Relaxed structures from a DFT study of Ru(CH2CHCHCH) adsorbed on Ru(10-15)

They can include metastable forms and reference structures, such as a clean host or a free molecule. Learned potentials proposed many of the starting structures, and made any amorphous part.

A slab (C4H5Ru81), relaxed in rev-vdW-DF2 with the first 40 atoms held:
90
Lattice="12.5651 0 0 -1.1695 10.7792 0 0 0 22.5" pbc="T T F"
Ru 6.883 0.747 6
Ru 6.591 3.442 6
Ru 6.299 6.136 6
Ru 6.006 8.831 6
Ru 0.308 0.034 6.134
Ru 0.016 2.728 6.134
Ru -0.276 5.423 6.134
Ru -0.569 8.118 6.134
Ru 4.544 1.856 6.804
Ru 4.252 4.551 6.804
Ru 3.96 7.246 6.804
Ru 3.667 9.941 6.804
Ru 10.535 1.143 6.937
Ru 10.242 3.838 6.937
Ru 9.95 6.533 6.937
Ru 9.657 9.227 6.937
Ru 2.498 0.271 7.607
Ru 2.205 2.966 7.607
Ru 1.913 5.661 7.607
Ru 1.621 8.355 7.607
Ru 8.196 2.252 7.741
Ru 7.903 4.947 7.741
Ru 7.611 7.642 7.741
Ru 7.318 10.337 7.741
Ru 0.159 1.381 8.411
Ru -0.134 4.075 8.411
Ru -0.426 6.77 8.411
Ru -0.718 9.465 8.411
Ru 6.149 0.667 8.544
Ru 5.857 3.362 8.544
Ru 5.564 6.057 8.544
Ru 5.272 8.752 8.544
Ru 10.385 2.49 9.214
Ru 10.092 5.185 9.214
Ru 9.8 7.88 9.214
Ru 9.508 10.574 9.214
Ru 3.81 1.777 9.348
Ru 3.518 4.471 9.348
Ru 3.225 7.166 9.348
Ru 2.933 9.861 9.348
Ru 8.342 0.894 10.012
Ru 8.041 3.597 10.017
Ru 7.756 6.298 10.014
Ru 7.472 8.99 10.01
Ru 1.768 0.192 10.118
Ru 1.473 2.889 10.128
Ru 1.173 5.582 10.127
Ru 0.893 8.279 10.118
Ru 6.006 2.015 10.792
Ru 5.712 4.712 10.793
Ru 5.414 7.409 10.8
Ru 5.123 10.093 10.802
Ru 11.699 3.986 10.935
Ru 11.4 6.693 10.923
Ru 11.977 1.31 10.953
Ru 11.09 9.381 10.964
Ru 3.926 0.425 11.639
Ru 3.631 3.122 11.646
Ru 3.335 5.818 11.647
Ru 3.051 8.512 11.645
Ru 9.635 2.332 11.736
Ru 9.341 5.166 11.724
Ru 9.053 7.791 11.716
Ru 8.754 10.492 11.733
Ru 1.603 1.522 12.329
Ru 1.309 4.235 12.329
Ru 1.011 6.954 12.331
Ru 0.698 9.622 12.331
Ru 7.541 0.812 12.484
Ru 6.954 6.214 12.484
Ru 6.674 8.902 12.476
Ru 7.212 3.507 12.555
Ru 11.809 2.656 13.13
Ru 11.56 5.339 13.137
Ru 11.356 8.06 13.149
Ru 11.041 10.773 13.1
Ru 5.308 1.937 13.236
Ru 5.013 4.642 13.237
Ru 4.729 7.335 13.233
Ru 4.435 10.019 13.234
Ru 9.516 3.758 13.752
C 11.144 4.144 14.947
H 9.621 6.414 14.884
C 10.683 6.613 15.061
C 11.525 5.473 15.332
C 11.054 7.988 15.272
H 11.791 3.344 15.387
H 10.245 8.674 15.543
H -0.561 8.188 15.781
H -0.103 5.646 15.876

A slab (C4H5Ru81), relaxed in rev-vdW-DF2 with the first 40 atoms held:
90
Lattice="12.5651 0 0 -1.1695 10.7792 0 0 0 22.5" pbc="T T F"
Ru 6.883 0.747 6
Ru 6.591 3.442 6
Ru 6.299 6.136 6
Ru 6.006 8.831 6
Ru 0.308 0.034 6.134
Ru 0.016 2.728 6.134
Ru -0.276 5.423 6.134
Ru -0.569 8.118 6.134
Ru 4.544 1.856 6.804
Ru 4.252 4.551 6.804
Ru 3.96 7.246 6.804
Ru 3.667 9.941 6.804
Ru 10.535 1.143 6.937
Ru 10.242 3.838 6.937
Ru 9.95 6.533 6.937
Ru 9.657 9.227 6.937
Ru 2.498 0.271 7.607
Ru 2.205 2.966 7.607
Ru 1.913 5.661 7.607
Ru 1.621 8.355 7.607
Ru 8.196 2.252 7.741
Ru 7.903 4.947 7.741
Ru 7.611 7.642 7.741
Ru 7.318 10.337 7.741
Ru 0.159 1.381 8.411
Ru -0.134 4.075 8.411
Ru -0.426 6.77 8.411
Ru -0.718 9.465 8.411
Ru 6.149 0.667 8.544
Ru 5.857 3.362 8.544
Ru 5.564 6.057 8.544
Ru 5.272 8.752 8.544
Ru 10.385 2.49 9.214
Ru 10.092 5.185 9.214
Ru 9.8 7.88 9.214
Ru 9.508 10.574 9.214
Ru 3.81 1.777 9.348
Ru 3.518 4.471 9.348
Ru 3.225 7.166 9.348
Ru 2.933 9.861 9.348
Ru 8.339 0.905 9.999
Ru 8.039 3.594 10.013
Ru 7.757 6.299 10.017
Ru 7.469 8.989 10.012
Ru 1.773 0.189 10.111
Ru 1.472 2.886 10.123
Ru 1.172 5.581 10.118
Ru 0.89 8.281 10.109
Ru 6.001 2.022 10.798
Ru 5.713 4.7 10.784
Ru 5.414 7.416 10.796
Ru 5.125 10.091 10.795
Ru 11.977 1.296 10.93
Ru 11.693 3.99 10.938
Ru 11.39 6.688 10.93
Ru 11.088 9.384 10.94
Ru 3.625 3.128 11.638
Ru 3.312 5.817 11.61
Ru 3.044 8.511 11.641
Ru 3.928 0.427 11.66
Ru 9.039 7.79 11.744
Ru 8.75 10.505 11.733
Ru 9.657 2.338 11.767
Ru 9.35 5.179 11.757
Ru 1.604 1.513 12.331
Ru 1.291 4.229 12.331
Ru 1.01 6.955 12.327
Ru 0.693 9.619 12.325
Ru 7.534 0.792 12.469
Ru 6.973 6.239 12.473
Ru 6.668 8.898 12.474
Ru 7.269 3.493 12.605
Ru 11.88 2.65 13.111
Ru 11.565 5.331 13.109
Ru 11.315 8.029 13.086
Ru 11.022 10.753 13.089
Ru 5.285 1.907 13.227
Ru 4.428 10.03 13.223
Ru 4.924 4.644 13.277
Ru 4.665 7.379 13.264
Ru 9.645 3.783 13.77
H 7.393 5.894 14.519
C 7.835 3.748 14.685
C 6.951 4.876 14.713
C 4.725 5.984 15.064
H 5.22 7.007 15.18
C 5.625 4.864 15.277
H 7.59 2.92 15.37
H 3.763 5.945 15.584
H 5.34 4.041 15.939

A slab (C4H5Ru81), relaxed in rev-vdW-DF2 with the first 40 atoms held:
90
Lattice="12.5651 0 0 -1.1695 10.7792 0 0 0 22.5" pbc="T T F"
Ru 6.883 0.747 6
Ru 6.591 3.442 6
Ru 6.299 6.136 6
Ru 6.006 8.831 6
Ru 0.308 0.034 6.134
Ru 0.016 2.728 6.134
Ru -0.276 5.423 6.134
Ru -0.569 8.118 6.134
Ru 4.544 1.856 6.804
Ru 4.252 4.551 6.804
Ru 3.96 7.246 6.804
Ru 3.667 9.941 6.804
Ru 10.535 1.143 6.937
Ru 10.242 3.838 6.937
Ru 9.95 6.533 6.937
Ru 9.657 9.227 6.937
Ru 2.498 0.271 7.607
Ru 2.205 2.966 7.607
Ru 1.913 5.661 7.607
Ru 1.621 8.355 7.607
Ru 8.196 2.252 7.741
Ru 7.903 4.947 7.741
Ru 7.611 7.642 7.741
Ru 7.318 10.337 7.741
Ru 0.159 1.381 8.411
Ru -0.134 4.075 8.411
Ru -0.426 6.77 8.411
Ru -0.718 9.465 8.411
Ru 6.149 0.667 8.544
Ru 5.857 3.362 8.544
Ru 5.564 6.057 8.544
Ru 5.272 8.752 8.544
Ru 10.385 2.49 9.214
Ru 10.092 5.185 9.214
Ru 9.8 7.88 9.214
Ru 9.508 10.574 9.214
Ru 3.81 1.777 9.348
Ru 3.518 4.471 9.348
Ru 3.225 7.166 9.348
Ru 2.933 9.861 9.348
Ru 8.355 0.903 9.996
Ru 8.047 3.604 9.983
Ru 7.761 6.294 9.997
Ru 7.47 8.989 10.007
Ru 1.77 0.188 10.119
Ru 1.472 2.885 10.129
Ru 1.183 5.578 10.127
Ru 0.89 8.276 10.116
Ru 6 2.02 10.794
Ru 5.702 4.708 10.788
Ru 5.408 7.414 10.793
Ru 5.114 10.088 10.784
Ru 11.97 1.302 10.938
Ru 11.689 3.998 10.941
Ru 11.39 6.685 10.938
Ru 11.091 9.381 10.942
Ru 3.922 0.435 11.639
Ru 3.037 8.509 11.647
Ru 3.626 3.114 11.654
Ru 3.345 5.816 11.669
Ru 9.039 7.788 11.741
Ru 8.758 10.497 11.724
Ru 9.642 2.345 11.757
Ru 9.345 5.163 11.77
Ru 1.593 1.511 12.334
Ru 1.277 4.225 12.342
Ru 1.008 6.943 12.335
Ru 0.693 9.616 12.328
Ru 7.583 0.78 12.46
Ru 7.261 3.562 12.513
Ru 6.957 6.243 12.458
Ru 6.681 8.88 12.457
Ru 11.816 2.68 13.116
Ru 11.544 5.314 13.119
Ru 11.316 8.032 13.091
Ru 11.024 10.748 13.093
Ru 5.006 4.668 13.228
Ru 4.737 7.325 13.228
Ru 5.345 1.972 13.277
Ru 4.401 10.015 13.264
Ru 9.506 3.708 13.803
H 8.082 0.835 14.35
C 7.52 3.463 14.605
C 6.995 0.97 14.705
C 6.714 2.329 15.07
H 7.327 4.373 15.203
C 5.215 10.52 15.193
H 5.92 9.737 15.496
H 6.056 2.479 15.939
H 4.378 10.646 15.895

A slab (C4H5Ru81), relaxed in rev-vdW-DF2 with the first 40 atoms held:
90
Lattice="12.5651 0 0 -1.1695 10.7792 0 0 0 22.5" pbc="T T F"
Ru 6.883 0.747 6
Ru 6.591 3.442 6
Ru 6.299 6.136 6
Ru 6.006 8.831 6
Ru 0.308 0.034 6.134
Ru 0.016 2.728 6.134
Ru -0.276 5.423 6.134
Ru -0.569 8.118 6.134
Ru 4.544 1.856 6.804
Ru 4.252 4.551 6.804
Ru 3.96 7.246 6.804
Ru 3.667 9.941 6.804
Ru 10.535 1.143 6.937
Ru 10.242 3.838 6.937
Ru 9.95 6.533 6.937
Ru 9.657 9.227 6.937
Ru 2.498 0.271 7.607
Ru 2.205 2.966 7.607
Ru 1.913 5.661 7.607
Ru 1.621 8.355 7.607
Ru 8.196 2.252 7.741
Ru 7.903 4.947 7.741
Ru 7.611 7.642 7.741
Ru 7.318 10.337 7.741
Ru 0.159 1.381 8.411
Ru -0.134 4.075 8.411
Ru -0.426 6.77 8.411
Ru -0.718 9.465 8.411
Ru 6.149 0.667 8.544
Ru 5.857 3.362 8.544
Ru 5.564 6.057 8.544
Ru 5.272 8.752 8.544
Ru 10.385 2.49 9.214
Ru 10.092 5.185 9.214
Ru 9.8 7.88 9.214
Ru 9.508 10.574 9.214
Ru 3.81 1.777 9.348
Ru 3.518 4.471 9.348
Ru 3.225 7.166 9.348
Ru 2.933 9.861 9.348
Ru 8.336 0.908 10.002
Ru 8.056 3.598 10.012
Ru 7.756 6.286 10.007
Ru 7.466 8.987 10.013
Ru 1.77 0.194 10.119
Ru 1.475 2.893 10.109
Ru 1.184 5.583 10.117
Ru 0.888 8.276 10.126
Ru 6.004 2.014 10.798
Ru 5.697 4.701 10.791
Ru 5.423 7.398 10.768
Ru 5.126 10.09 10.802
Ru 11.984 1.304 10.935
Ru 11.671 3.995 10.943
Ru 11.391 6.695 10.942
Ru 11.106 9.392 10.937
Ru 3.337 5.812 11.649
Ru 3.932 0.418 11.655
Ru 9.627 2.405 11.739
Ru 3.629 3.119 11.652
Ru 9.326 5.101 11.744
Ru 9.066 7.751 11.737
Ru 3.036 8.516 11.65
Ru 8.759 10.533 11.75
Ru 1.622 1.569 12.32
Ru 1.274 4.233 12.331
Ru 1.009 6.909 12.336
Ru 0.702 9.616 12.333
Ru 7.544 0.802 12.479
Ru 7.252 3.534 12.472
Ru 6.985 6.164 12.52
Ru 6.716 8.913 12.555
Ru 11.908 2.639 13.082
Ru 11.6 5.363 13.087
Ru 11.262 8.066 13.1
Ru 10.995 10.746 13.103
Ru 5.323 1.935 13.23
Ru 4.985 4.581 13.235
Ru 4.676 7.327 13.239
Ru 4.406 10.054 13.237
Ru 9.039 9.221 13.864
C 6.707 7.452 14.117
H 5.724 7.46 14.79
C 7.872 7.686 14.977
H 8.587 6.862 15.088
C 8.075 8.87 15.754
H 7.246 9.575 15.885
C 9.404 9.256 16.071
H 10.172 8.499 16.245
H 9.575 10.217 16.557
